Relaxed crystal structures

Ba2RhGa (R3m), relaxed in r2SCAN+rVV10:
{"group": "R3m", "cell": {"a": 4.381, "c": 26.197}, "sites": [["Ba", "3a", 0, 0, 0], ["Ba", "3a", 0, 0, 0.1677], ["Rh", "3a", 0, 0, 0.4168], ["Ga", "3a", 0, 0, 0.7505]]}

Mg2RhGa (Fm-3m), relaxed in r2SCAN+rVV10:
{"group": "Fm-3m", "cell": {"a": 6.321}, "sites": [["Mg", "8c", 0.25, 0.25, 0.25], ["Rh", "4a", 0, 0, 0], ["Ga", "4b", 0.5, 0.5, 0.5]]}

Mg2RhGa (P63/mmc), relaxed in r2SCAN+rVV10:
{"group": "P6_3/mmc", "cell": {"a": 4.314, "c": 8.594}, "sites": [["Mg", "4f", "1/3", "2/3", 0.583], ["Rh", "2c", "1/3", "2/3", 0.25], ["Ga", "2b", 0, 0, 0.25]]}

Mg2CoGa (P63/mmc), relaxed in r2SCAN+rVV10:
{"group": "P6_3/mmc", "cell": {"a": 4.194, "c": 8.671}, "sites": [["Mg", "4f", "1/3", "2/3", 0.5849], ["Co", "2c", "1/3", "2/3", 0.25], ["Ga", "2b", 0, 0, 0.25]]}

Mg2IrGa (P63/mmc), relaxed in r2SCAN+rVV10:
{"group": "P6_3/mmc", "cell": {"a": 4.327, "c": 8.502}, "sites": [["Mg", "4f", "1/3", "2/3", 0.5821], ["Ir", "2c", "1/3", "2/3", 0.25], ["Ga", "2b", 0, 0, 0.25]]}

LiMgPtGa (P-3m1), relaxed in r2SCAN+rVV10:
{"group": "P-3m1", "cell": {"a": 4.301, "c": 8.171}, "sites": [["Li", "2d", "1/3", "2/3", 0.9373], ["Mg", "2d", "1/3", "2/3", 0.5976], ["Pt", "2d", "1/3", "2/3", 0.2607], ["Ga", "2c", 0, 0, 0.199]]}

LiMgPtGa (P63mc), relaxed in r2SCAN+rVV10:
{"group": "P6_3mc", "cell": {"a": 4.316, "c": 8.16}, "sites": [["Li", "2b", "1/3", "2/3", 0.923], ["Mg", "2b", "1/3", "2/3", 0.5895], ["Pt", "2b", "1/3", "2/3", 0.2589], ["Ga", "2a", 0, 0, 0.281]]}

Li2CaRh2Ga2 (R-3m), relaxed in r2SCAN+rVV10:
{"group": "R-3m", "cell": {"a": 4.189, "c": 23.633}, "sites": [["Ca", "3a", 0, 0, 0], ["Li", "6c", 0, 0, 0.1426], ["Rh", "6c", 0, 0, 0.2542], ["Ga", "6c", 0, 0, 0.4254]]}

LiMg3IrPtGa2 (P-3m1), relaxed in r2SCAN+rVV10:
{"group": "P-3m1", "cell": {"a": 4.316, "c": 16.664}, "sites": [["Li", "2d", "1/3", "2/3", 0.9681], ["Pt", "2d", "1/3", "2/3", 0.1265], ["Ga", "2c", 0, 0, 0.0973], ["Mg", "2d", "1/3", "2/3", 0.8008], ["Mg", "2d", "1/3", "2/3", 0.2891], ["Ir", "2d", "1/3", "2/3", 0.6284], ["Ga", "2c", 0, 0, 0.3728], ["Mg", "2d", "1/3", "2/3", 0.4588]]}

LiMg3IrPtGa2 (P-3m1), no spin, relaxed in r2SCAN+rVV10:
{"group": "P-3m1", "cell": {"a": 4.323, "c": 16.723}, "sites": [["Li", "2d", "1/3", "2/3", 0.966], ["Ir", "2d", "1/3", "2/3", 0.1249], ["Ga", "2c", 0, 0, 0.1098], ["Mg", "2d", "1/3", "2/3", 0.8018], ["Mg", "2d", "1/3", "2/3", 0.2861], ["Pt", "2d", "1/3", "2/3", 0.6279], ["Ga", "2c", 0, 0, 0.3726], ["Mg", "2d", "1/3", "2/3", 0.4573]]}

LiMg3Ir2GaGe (P-3m1), relaxed in r2SCAN+rVV10:
{"group": "P-3m1", "cell": {"a": 4.27, "c": 16.977}, "sites": [["Li", "2d", "1/3", "2/3", 0.9655], ["Ir", "2d", "1/3", "2/3", 0.1279], ["Ge", "2c", 0, 0, 0.1106], ["Mg", "2d", "1/3", "2/3", 0.7981], ["Mg", "2d", "1/3", "2/3", 0.2887], ["Ir", "2d", "1/3", "2/3", 0.6262], ["Ga", "2c", 0, 0, 0.3736], ["Mg", "2d", "1/3", "2/3", 0.4584]]}

LiMg3IrPtGa2 (P-4m2), relaxed in r2SCAN+rVV10:
{"group": "P-4m2", "cell": {"a": 4.289, "c": 6.571}, "sites": [["Ir", "1a", 0, 0, 0], ["Pt", "1c", 0.5, 0.5, 0.5], ["Mg", "1b", 0.5, 0.5, 0], ["Li", "1d", 0, 0, 0.5], ["Ga", "2g", 0, 0.5, 0.2534], ["Mg", "2g", 0, 0.5, 0.7364]]}

LiMg3IrPtGa2 (P3m1), relaxed in r2SCAN+rVV10:
{"group": "P3m1", "cell": {"a": 4.312, "c": 8.375}, "sites": [["Pt", "1b", "1/3", "2/3", 0], ["Ga", "1a", 0, 0, 0.0368], ["Li", "1c", "2/3", "1/3", 0.1746], ["Mg", "1b", "1/3", "2/3", 0.3255], ["Ir", "1c", "2/3", "1/3", 0.5114], ["Ga", "1a", 0, 0, 0.4982], ["Mg", "1b", "1/3", "2/3", 0.6697], ["Mg", "1c", "2/3", "1/3", 0.847]]}
